Relaxed structures from a DFT study of Si on Mo's site in free-standing monolayer MoSi2N4

They can include metastable forms and reference structures, such as a clean host or a free molecule. Learned potentials proposed many of the starting structures, and made any amorphous part.

A slab (Mo35N144Si73, charge -2), relaxed in r2SCAN+rVV10:
252
Lattice="17.3378 0 0 -8.6689 15.015 0 0 0 23" pbc="T T F"
N 1.443 0.833 8.042
N 4.335 0.834 8.015
N 7.224 0.833 8.016
N 10.113 0.833 8.016
N 13.001 0.834 8.015
N 15.894 0.833 8.042
N 2.89 3.338 8.015
N 5.779 3.337 8.019
N 8.668 3.336 8.019
N 11.558 3.337 8.019
N 14.447 3.338 8.015
N -1.444 5.836 8.014
N 1.443 5.836 8.014
N 4.333 5.84 8.016
N 7.223 5.839 8.019
N 10.114 5.839 8.019
N 13.003 5.84 8.016
N -2.889 8.342 8.014
N -0.001 8.341 8.016
N 2.888 8.342 8.015
N 5.778 8.342 8.016
N 8.668 8.341 8.019
N 11.559 8.342 8.016
N -4.337 10.847 8.014
N -1.446 10.844 8.016
N 1.445 10.844 8.016
N 4.336 10.847 8.014
N 7.223 10.843 8.015
N 10.114 10.842 8.015
N -2.893 13.346 8.014
N 0 13.345 8.015
N 2.893 13.346 8.014
N 8.668 13.348 8.042
N -0.001 3.316 8.055
N -5.798 13.357 8.055
N 5.796 13.357 8.055
Si 2.885 1.666 8.528
Si 5.776 1.666 8.527
Si 8.668 1.666 8.526
Si 11.561 1.666 8.527
Si 14.452 1.666 8.529
Si -1.443 4.163 8.532
Si 1.442 4.163 8.532
Si 4.331 4.169 8.527
Si 7.222 4.17 8.527
Si 10.115 4.17 8.527
Si 13.006 4.169 8.527
Si -2.887 6.671 8.523
Si -0.001 6.669 8.525
Si 2.886 6.671 8.523
Si 5.777 6.674 8.526
Si 8.668 6.675 8.527
Si 11.56 6.674 8.526
Si -4.335 9.179 8.523
Si -1.445 9.176 8.524
Si 1.444 9.176 8.524
Si 4.334 9.179 8.523
Si 7.223 9.179 8.527
Si 10.114 9.179 8.527
Si -5.785 11.684 8.532
Si -2.893 11.68 8.525
Si 0 11.678 8.524
Si 2.892 11.68 8.525
Si 5.784 11.684 8.533
Si 8.668 11.683 8.528
Si -4.343 14.183 8.532
Si -1.448 14.179 8.523
Si 1.447 14.179 8.523
Si 4.342 14.183 8.533
Si -0.001 1.648 8.606
Si -7.243 14.191 8.606
Si 7.241 14.191 8.605
N -0.001 1.556 10.327
N 2.908 1.679 10.253
N 5.785 1.666 10.255
N 8.668 1.666 10.255
N 11.551 1.666 10.255
N 14.429 1.679 10.253
N -1.447 4.174 10.255
N 1.446 4.174 10.255
N 4.335 4.177 10.255
N 7.224 4.171 10.256
N 10.113 4.171 10.256
N 13.001 4.177 10.255
N -2.888 6.677 10.253
N -0.001 6.675 10.255
N 2.887 6.677 10.253
N 5.777 6.674 10.255
N 8.668 6.673 10.256
N 11.56 6.674 10.255
N -4.331 9.176 10.253
N -1.444 9.176 10.254
N 1.443 9.176 10.254
N 4.33 9.176 10.253
N 7.218 9.171 10.255
N 10.118 9.171 10.255
N -5.778 11.675 10.255
N -2.889 11.677 10.255
N 0 11.677 10.254
N 2.888 11.677 10.255
N 5.777 11.675 10.255
N 8.668 11.657 10.253
N -7.323 14.237 10.327
N -4.331 14.18 10.255
N -1.443 14.177 10.253
N 1.442 14.177 10.253
N 4.33 14.18 10.255
N 7.321 14.237 10.327
Si 0 -0.001 11.5
Mo 2.899 0.022 11.5
Mo 14.437 0.022 11.5
Mo 1.468 2.5 11.5
Mo 4.342 2.507 11.5
Mo 7.225 2.501 11.5
Mo 10.112 2.501 11.5
Mo 12.995 2.507 11.5
Mo 15.868 2.501 11.5
Mo -2.886 5.009 11.5
Mo -0.001 5.002 11.5
Mo 2.885 5.009 11.5
Mo 5.778 5.007 11.5
Mo 8.668 5.005 11.5
Mo 11.558 5.007 11.5
Mo -4.332 7.509 11.5
Mo -1.445 7.509 11.5
Mo 1.444 7.509 11.5
Mo 4.331 7.509 11.5
Mo 7.222 7.507 11.5
Mo 10.115 7.507 11.5
Mo -5.774 10.011 11.5
Mo -2.889 10.01 11.5
Mo -0.001 10.01 11.5
Mo 2.888 10.01 11.5
Mo 5.773 10.011 11.5
Mo 8.668 10.001 11.5
Mo -4.338 12.514 11.5
Mo -1.445 12.511 11.5
Mo 1.444 12.511 11.5
Mo 4.337 12.514 11.5
Mo 7.237 12.492 11.5
Mo 10.099 12.492 11.5
Mo -2.888 15.009 11.5
Mo 0 15.011 11.5
Mo 2.887 15.009 11.5
N -0.001 1.556 12.672
N 2.908 1.679 12.747
N 5.785 1.666 12.745
N 8.668 1.666 12.745
N 11.551 1.666 12.745
N 14.429 1.679 12.747
N -1.447 4.174 12.745
N 1.446 4.174 12.745
N 4.335 4.177 12.745
N 7.224 4.171 12.744
N 10.113 4.171 12.744
N 13.001 4.177 12.745
N -2.888 6.677 12.747
N -0.001 6.675 12.745
N 2.887 6.677 12.747
N 5.777 6.674 12.745
N 8.668 6.673 12.744
N 11.56 6.674 12.745
N -4.331 9.176 12.747
N -1.444 9.176 12.746
N 1.443 9.176 12.746
N 4.33 9.176 12.747
N 7.218 9.171 12.745
N 10.118 9.171 12.745
N -5.778 11.675 12.745
N -2.889 11.677 12.745
N -0.001 11.677 12.746
N 2.888 11.677 12.745
N 5.777 11.675 12.745
N 8.669 11.657 12.747
N -7.323 14.237 12.672
N -4.331 14.18 12.745
N -1.443 14.177 12.747
N 1.442 14.177 12.747
N 4.33 14.18 12.745
N 7.321 14.237 12.673
Si -0.001 1.648 14.393
Si -7.243 14.191 14.394
Si 7.241 14.191 14.394
Si 2.885 1.666 14.471
Si 5.776 1.666 14.473
Si 8.668 1.666 14.474
Si 11.561 1.666 14.473
Si 14.452 1.666 14.471
Si -1.443 4.163 14.467
Si 1.442 4.163 14.467
Si 4.331 4.169 14.473
Si 7.222 4.17 14.473
Si 10.114 4.17 14.473
Si 13.006 4.169 14.473
Si -2.887 6.672 14.477
Si -0.001 6.669 14.475
Si 2.886 6.672 14.477
Si 5.777 6.674 14.474
Si 8.668 6.675 14.473
Si 11.56 6.674 14.474
Si -4.335 9.179 14.477
Si -1.445 9.176 14.476
Si 1.444 9.176 14.476
Si 4.334 9.179 14.477
Si 7.223 9.179 14.473
Si 10.114 9.179 14.473
Si -5.786 11.684 14.467
Si -2.893 11.68 14.475
Si -0.001 11.678 14.476
Si 2.892 11.68 14.475
Si 5.784 11.684 14.468
Si 8.668 11.683 14.471
Si -4.343 14.183 14.467
Si -1.448 14.179 14.477
Si 1.447 14.179 14.477
Si 4.342 14.183 14.467
N 0 3.316 14.944
N -5.798 13.357 14.944
N 5.797 13.357 14.945
N 1.443 0.833 14.957
N 4.335 0.834 14.985
N 7.224 0.833 14.984
N 10.113 0.833 14.984
N 13.001 0.834 14.985
N 15.894 0.833 14.958
N 2.89 3.338 14.985
N 5.779 3.337 14.981
N 8.668 3.336 14.981
N 11.558 3.337 14.981
N 14.447 3.338 14.985
N -1.444 5.836 14.986
N 1.443 5.836 14.986
N 4.333 5.84 14.984
N 7.223 5.839 14.981
N 10.114 5.839 14.981
N 13.003 5.84 14.984
N -2.889 8.342 14.986
N -0.001 8.341 14.984
N 2.888 8.342 14.986
N 5.778 8.342 14.984
N 8.668 8.342 14.981
N 11.559 8.342 14.984
N -4.337 10.847 14.986
N -1.446 10.844 14.984
N 1.445 10.844 14.984
N 4.336 10.847 14.986
N 7.223 10.843 14.985
N 10.114 10.843 14.985
N -2.894 13.347 14.986
N -0.001 13.346 14.985
N 2.892 13.347 14.986
N 8.668 13.348 14.958

A slab (Mo35N144Si73, charge -2), relaxed in HSE06:
252
Lattice="17.2989 0 0 -8.6494 14.9813 0 0 0 23" pbc="T T F"
N 4.326 0.833 8.028
N 7.208 0.831 8.028
N 10.09 0.831 8.028
N 12.973 0.832 8.027
N 2.884 3.33 8.027
N 5.767 3.329 8.031
N 8.649 3.329 8.03
N 11.532 3.329 8.03
N 14.415 3.33 8.027
N -1.44 5.823 8.026
N 1.44 5.823 8.026
N 4.324 5.827 8.028
N 7.208 5.826 8.03
N 10.091 5.826 8.03
N 12.975 5.827 8.028
N -2.882 8.323 8.026
N 0 8.322 8.028
N 2.882 8.323 8.026
N 5.765 8.323 8.028
N 8.649 8.323 8.031
N 11.534 8.323 8.028
N -4.326 10.823 8.026
N -1.442 10.82 8.028
N 1.442 10.82 8.028
N 4.326 10.822 8.026
N 7.207 10.818 8.027
N 10.092 10.818 8.027
N -2.886 13.317 8.026
N 0 13.316 8.026
N 2.886 13.317 8.026
N 1.44 0.832 8.053
N 15.859 0.831 8.053
N 0 3.309 8.066
N -5.784 13.327 8.067
N 5.783 13.326 8.066
N 8.649 13.318 8.053
Si 2.878 1.662 8.542
Si 5.764 1.662 8.541
Si 8.649 1.662 8.539
Si 11.535 1.662 8.54
Si 14.42 1.662 8.542
Si -1.44 4.154 8.546
Si 1.44 4.154 8.546
Si 4.321 4.16 8.54
Si 7.207 4.161 8.54
Si 10.092 4.161 8.54
Si 12.977 4.16 8.54
Si -2.88 6.657 8.536
Si 0 6.654 8.539
Si 2.88 6.657 8.536
Si 5.764 6.659 8.539
Si 8.649 6.66 8.54
Si 11.535 6.659 8.539
Si -4.325 9.159 8.537
Si -1.441 9.155 8.537
Si 1.441 9.155 8.537
Si 4.325 9.159 8.536
Si 7.207 9.159 8.54
Si 10.092 9.159 8.54
Si -5.772 11.658 8.546
Si -2.887 11.654 8.539
Si 0 11.652 8.537
Si 2.887 11.654 8.539
Si 5.772 11.658 8.546
Si 8.649 11.657 8.542
Si -1.445 14.147 8.537
Si 1.444 14.147 8.536
Si -4.332 14.151 8.546
Si 4.332 14.151 8.546
Si 0 1.645 8.619
Si -7.226 14.159 8.619
Si 7.225 14.159 8.619
N 0 1.556 10.338
N 2.902 1.676 10.267
N 5.773 1.662 10.268
N 8.649 1.663 10.268
N 11.525 1.662 10.268
N 14.396 1.676 10.266
N -1.444 4.165 10.268
N 1.444 4.164 10.269
N 4.327 4.169 10.268
N 7.209 4.162 10.269
N 10.09 4.162 10.269
N 12.972 4.169 10.268
N -2.881 6.662 10.266
N 0 6.66 10.268
N 2.881 6.662 10.266
N 5.765 6.659 10.268
N 8.649 6.658 10.269
N 11.534 6.659 10.268
N 7.203 9.15 10.268
N -4.321 9.155 10.266
N -1.441 9.156 10.267
N 1.441 9.156 10.267
N 4.321 9.155 10.266
N 10.096 9.15 10.268
N -5.764 11.648 10.269
N 5.764 11.648 10.269
N 8.649 11.629 10.266
N -2.882 11.651 10.268
N 0 11.651 10.267
N 2.882 11.651 10.268
N -4.32 14.149 10.269
N -1.44 14.145 10.266
N 1.439 14.145 10.266
N 4.32 14.149 10.269
N -7.304 14.204 10.338
N 7.303 14.204 10.338
Si 0 -0.001 11.501
Mo 2.894 0.024 11.5
Mo 14.404 0.023 11.5
Mo 1.468 2.495 11.5
Mo 4.333 2.502 11.5
Mo 7.21 2.496 11.5
Mo 10.089 2.496 11.5
Mo 12.965 2.502 11.5
Mo 15.831 2.495 11.5
Mo -2.88 4.999 11.5
Mo 0 4.99 11.5
Mo 2.88 4.999 11.5
Mo 5.767 4.996 11.5
Mo 8.649 4.994 11.5
Mo 11.532 4.996 11.5
Mo -4.322 7.492 11.5
Mo -1.441 7.492 11.5
Mo 1.441 7.492 11.5
Mo 4.322 7.492 11.5
Mo 7.206 7.489 11.5
Mo 10.093 7.489 11.5
Mo -5.76 9.988 11.5
Mo -2.882 9.987 11.5
Mo 0 9.987 11.5
Mo 2.882 9.987 11.5
Mo 5.76 9.988 11.5
Mo 8.649 9.977 11.5
Mo -4.328 12.486 11.5
Mo -1.441 12.483 11.5
Mo 1.441 12.483 11.5
Mo 4.328 12.486 11.5
Mo 7.223 12.463 11.5
Mo 10.076 12.463 11.5
Mo -2.88 14.976 11.5
Mo 0 14.978 11.5
Mo 2.88 14.976 11.5
N 0 1.554 12.662
N 2.903 1.675 12.734
N 5.773 1.663 12.732
N 8.649 1.663 12.732
N 11.525 1.662 12.732
N 14.396 1.676 12.734
N -1.444 4.165 12.731
N 1.444 4.165 12.732
N 4.327 4.169 12.732
N 7.208 4.162 12.731
N 10.09 4.162 12.731
N 12.972 4.169 12.732
N -2.881 6.662 12.734
N 0 6.66 12.732
N 2.881 6.662 12.734
N 5.765 6.659 12.732
N 8.649 6.658 12.731
N 11.534 6.659 12.732
N 7.202 9.15 12.732
N 10.097 9.15 12.732
N -4.32 9.155 12.734
N -1.441 9.156 12.733
N 1.441 9.156 12.733
N 4.321 9.155 12.734
N -5.765 11.648 12.731
N 5.765 11.648 12.731
N 8.649 11.63 12.734
N -2.882 11.651 12.732
N 0 11.651 12.733
N 2.882 11.651 12.732
N -4.321 14.149 12.732
N -1.439 14.145 12.734
N 1.439 14.145 12.734
N 4.32 14.149 12.731
N -7.303 14.204 12.662
N 7.303 14.203 12.663
Si 0 1.644 14.381
Si -7.225 14.159 14.381
Si 7.225 14.159 14.382
Si 2.879 1.662 14.458
Si 5.764 1.662 14.46
Si 8.649 1.662 14.461
Si 11.535 1.662 14.46
Si 14.42 1.662 14.458
Si -1.44 4.154 14.454
Si 1.44 4.154 14.454
Si 4.321 4.16 14.46
Si 7.207 4.161 14.46
Si 10.092 4.161 14.46
Si 12.977 4.16 14.46
Si -2.88 6.657 14.464
Si 0 6.654 14.461
Si 2.88 6.657 14.464
Si 5.764 6.659 14.461
Si 8.649 6.66 14.46
Si 11.535 6.659 14.461
Si -4.325 9.159 14.464
Si -1.441 9.155 14.463
Si 1.442 9.155 14.463
Si 4.325 9.159 14.464
Si 7.207 9.159 14.46
Si 10.092 9.159 14.46
Si -5.772 11.658 14.454
Si -2.887 11.654 14.461
Si 0 11.652 14.463
Si 2.887 11.654 14.461
Si 5.772 11.658 14.454
Si 8.65 11.657 14.458
Si -1.444 14.147 14.464
Si 1.445 14.147 14.464
Si -4.332 14.151 14.454
Si 4.332 14.151 14.454
N 1.44 0.831 14.947
N 15.859 0.831 14.947
N 0 3.309 14.933
N -5.783 13.326 14.934
N 5.784 13.326 14.934
N 8.65 13.318 14.947
N 4.326 0.832 14.973
N 7.208 0.831 14.972
N 10.09 0.831 14.972
N 12.972 0.832 14.973
N 2.884 3.33 14.973
N 5.767 3.329 14.97
N 8.649 3.329 14.97
N 11.532 3.329 14.97
N 14.415 3.33 14.973
N -1.44 5.823 14.974
N 1.44 5.823 14.974
N 4.324 5.827 14.972
N 7.208 5.826 14.97
N 10.091 5.826 14.97
N 12.975 5.827 14.972
N -2.882 8.323 14.974
N 0 8.322 14.972
N 2.882 8.323 14.974
N 5.765 8.323 14.972
N 8.649 8.323 14.969
N 11.534 8.323 14.972
N -4.327 10.823 14.974
N -1.442 10.82 14.972
N 1.442 10.82 14.972
N 4.327 10.822 14.974
N 7.208 10.818 14.973
N 10.092 10.818 14.973
N -2.886 13.317 14.974
N 0 13.316 14.974
N 2.886 13.317 14.974

A slab (Mo35N144Si73, charge +2, net moment 2 μB), relaxed in HSE06:
252
Lattice="17.2989 0 0 -8.6494 14.9813 0 0 0 23" pbc="T T F"
N 7.207 0.832 8.047
N 10.091 0.832 8.048
N 5.766 3.329 8.047
N 8.649 3.329 8.048
N 11.532 3.329 8.047
N -1.44 5.821 8.048
N 1.44 5.821 8.049
N 4.324 5.826 8.047
N 7.208 5.826 8.048
N 10.091 5.826 8.048
N 12.975 5.826 8.048
N -2.883 8.323 8.048
N 0 8.322 8.05
N 2.883 8.323 8.048
N 5.766 8.323 8.048
N 8.649 8.322 8.047
N 11.533 8.323 8.048
N -4.328 10.823 8.048
N -1.443 10.82 8.05
N 1.442 10.82 8.05
N 4.328 10.823 8.049
N -2.888 13.318 8.048
N 0 13.317 8.048
N 2.888 13.318 8.049
N 1.438 0.83 8.068
N 4.323 0.833 8.051
N 12.976 0.833 8.051
N 15.86 0.83 8.068
N 0 3.31 8.085
N 2.883 3.327 8.05
N 14.416 3.327 8.051
N 7.209 10.82 8.051
N 10.089 10.82 8.05
N -5.782 13.326 8.083
N 5.782 13.326 8.085
N 8.649 13.32 8.067
Si 2.88 1.663 8.527
Si 5.767 1.666 8.529
Si 8.649 1.665 8.53
Si 11.531 1.666 8.529
Si 14.418 1.663 8.527
Si -1.443 4.158 8.53
Si 1.442 4.158 8.53
Si 4.327 4.162 8.529
Si 7.208 4.162 8.53
Si 10.09 4.162 8.531
Si 12.972 4.162 8.529
Si -2.883 6.658 8.529
Si 0 6.657 8.531
Si 2.883 6.658 8.529
Si 5.766 6.658 8.53
Si 8.649 6.658 8.531
Si 11.533 6.658 8.53
Si -4.325 9.155 8.529
Si -1.442 9.155 8.531
Si 1.442 9.155 8.531
Si 4.325 9.155 8.53
Si 7.208 9.153 8.529
Si 10.09 9.153 8.529
Si -5.769 11.653 8.53
Si -2.884 11.653 8.531
Si 0 11.652 8.531
Si 2.884 11.653 8.531
Si 5.769 11.652 8.53
Si 8.65 11.655 8.527
Si -1.442 14.149 8.529
Si 1.442 14.149 8.53
Si -4.327 14.151 8.529
Si 4.327 14.151 8.53
Si 0 1.648 8.583
Si -7.222 14.157 8.581
Si 7.222 14.157 8.582
N 0 1.575 10.335
N 2.882 1.664 10.276
N 5.769 1.666 10.271
N 8.649 1.665 10.272
N 11.529 1.666 10.271
N 14.416 1.665 10.277
N -1.445 4.164 10.274
N 1.444 4.164 10.274
N 4.327 4.163 10.271
N 7.208 4.162 10.272
N 10.091 4.162 10.272
N 12.971 4.163 10.271
N -2.883 6.659 10.271
N 0 6.659 10.273
N 2.883 6.659 10.271
N 5.767 6.658 10.272
N 8.649 6.658 10.272
N 11.532 6.658 10.272
N -4.324 9.154 10.271
N -1.442 9.155 10.273
N 1.442 9.155 10.273
N 4.324 9.154 10.272
N 7.208 9.152 10.271
N 10.091 9.152 10.271
N -5.766 11.648 10.274
N 5.766 11.648 10.274
N -2.883 11.652 10.272
N 0 11.652 10.273
N 2.883 11.652 10.272
N 8.65 11.652 10.276
N -4.322 14.15 10.274
N -1.441 14.149 10.271
N 1.441 14.149 10.272
N -7.284 14.192 10.333
N 4.321 14.15 10.274
N 7.285 14.193 10.334
Si -0.001 -0.001 11.5
Mo 5.772 0.004 11.5
Mo 8.649 -0.001 11.5
Mo 11.526 0.004 11.5
Mo -1.449 2.523 11.5
Mo 1.448 2.522 11.5
Mo 4.327 2.498 11.5
Mo 7.21 2.498 11.5
Mo 10.088 2.498 11.5
Mo 12.972 2.498 11.5
Mo 0 4.994 11.5
Mo 2.89 4.997 11.5
Mo 5.768 4.995 11.5
Mo 8.649 4.994 11.5
Mo 11.531 4.996 11.5
Mo 14.409 4.997 11.5
Mo -4.324 7.491 11.5
Mo -1.442 7.491 11.5
Mo 1.441 7.491 11.5
Mo 4.324 7.491 11.5
Mo 7.207 7.488 11.5
Mo 10.092 7.488 11.5
Mo -2.882 9.987 11.5
Mo 0 9.987 11.5
Mo 2.882 9.987 11.5
Mo 5.767 9.98 11.5
Mo 8.649 9.985 11.5
Mo 11.532 9.98 11.5
Mo -7.189 12.465 11.5
Mo -4.324 12.484 11.5
Mo -1.441 12.484 11.5
Mo 1.441 12.484 11.5
Mo 4.324 12.484 11.5
Mo 7.189 12.465 11.5
Mo -5.741 14.974 11.5
Mo 5.74 14.974 11.5
N -0.001 1.577 12.667
N 2.882 1.664 12.724
N 5.769 1.666 12.729
N 8.649 1.665 12.728
N 11.529 1.666 12.729
N 14.416 1.665 12.724
N -1.445 4.164 12.726
N 1.444 4.164 12.726
N 4.327 4.163 12.729
N 7.208 4.162 12.728
N 10.091 4.162 12.728
N 12.971 4.163 12.729
N -2.883 6.659 12.729
N 0 6.659 12.728
N 2.883 6.659 12.729
N 5.767 6.658 12.728
N 8.649 6.658 12.728
N 11.532 6.658 12.728
N -4.324 9.155 12.728
N -1.442 9.155 12.727
N 1.442 9.155 12.727
N 4.324 9.155 12.728
N 7.208 9.152 12.729
N 10.091 9.152 12.729
N -5.766 11.648 12.726
N 5.766 11.648 12.725
N -2.883 11.652 12.727
N 0 11.652 12.727
N 2.883 11.652 12.727
N 8.65 11.653 12.723
N -1.441 14.149 12.728
N 1.441 14.149 12.728
N -7.286 14.193 12.665
N -4.322 14.15 12.726
N 4.321 14.15 12.726
N 7.285 14.194 12.666
Si 0 1.649 14.419
Si -7.222 14.157 14.417
Si 7.222 14.157 14.417
Si 2.88 1.663 14.473
Si 5.767 1.666 14.471
Si 8.649 1.665 14.47
Si 11.531 1.666 14.471
Si 14.418 1.663 14.474
Si -1.443 4.159 14.47
Si 1.442 4.158 14.471
Si 4.327 4.162 14.471
Si 7.208 4.162 14.47
Si 10.09 4.162 14.47
Si 12.972 4.162 14.471
Si -2.883 6.658 14.471
Si 0 6.657 14.469
Si 2.883 6.658 14.471
Si 5.766 6.658 14.47
Si 8.649 6.658 14.469
Si 11.532 6.658 14.47
Si -4.325 9.156 14.47
Si -1.442 9.155 14.469
Si 1.442 9.155 14.469
Si 4.325 9.155 14.47
Si 7.208 9.153 14.471
Si 10.09 9.153 14.471
Si -5.769 11.653 14.47
Si -2.884 11.653 14.469
Si 0 11.652 14.469
Si 2.884 11.653 14.469
Si 5.769 11.653 14.47
Si 8.65 11.655 14.473
Si -1.442 14.149 14.471
Si 1.442 14.149 14.47
Si -4.327 14.151 14.47
Si 4.327 14.151 14.47
N 1.438 0.83 14.933
N 4.323 0.833 14.949
N 12.976 0.833 14.949
N 15.86 0.83 14.933
N 0 3.311 14.917
N 2.883 3.327 14.949
N 14.415 3.327 14.95
N 7.21 10.821 14.949
N 10.089 10.821 14.949
N -5.783 13.326 14.915
N 5.782 13.326 14.915
N 8.649 13.32 14.932
N 7.207 0.832 14.953
N 10.091 0.832 14.952
N 5.766 3.329 14.953
N 8.649 3.329 14.952
N 11.532 3.329 14.953
N -1.441 5.822 14.952
N 1.44 5.822 14.952
N 4.324 5.826 14.952
N 7.208 5.826 14.952
N 10.091 5.826 14.952
N 12.974 5.826 14.953
N -2.883 8.323 14.952
N 0 8.322 14.95
N 2.883 8.323 14.952
N 5.766 8.323 14.952
N 8.649 8.323 14.953
N 11.533 8.323 14.952
N -4.328 10.823 14.951
N -1.443 10.82 14.95
N 1.443 10.82 14.95
N 4.328 10.823 14.951
N -2.888 13.318 14.951
N 0 13.317 14.952
N 2.888 13.318 14.951
